Relaxed surfaces of LaNO4 (Pmmn)

Miller indices refer to the conventional cell with roughly a = 4.0 Å, b = 4.8 Å, c = 8.0 Å. A slab's termination, or an adsorbate's site, needn't be the most stable one. Unless it was free, the lattice is the bulk crystal's, which may come from another functional.

A (001) slab (4 La, 4 N and 16 O atoms), relaxed in r2SCAN:
24
Lattice="4.0248 0 0 0 4.7709 0 0 0 32.1087" pbc="T T F"
O 2.38 1.392 8.752
N 1.346 1.245 9.392
O 0.888 0.092 9.627
O 0.773 2.248 9.895
La 2.831 3.598 11.04
O 2.785 1.242 11.935
O 0.802 3.601 12.314
La 0.792 1.228 13.194
O 2.807 4.501 14.24
O 2.804 2.406 14.776
N 2.806 3.613 15.135
O 0.794 0.74 15.817
O 2.807 3.916 16.32
N 0.796 1.056 16.999
O 0.795 2.265 17.345
O 0.798 0.175 17.903
La 2.808 3.435 18.936
O 2.818 1.144 19.813
O 0.776 3.396 20.188
La 0.822 1.068 21.078
O 2.788 4.432 22.116
O 2.965 2.317 22.594
N 3.383 3.5 22.728
O 0.374 3.752 23.366
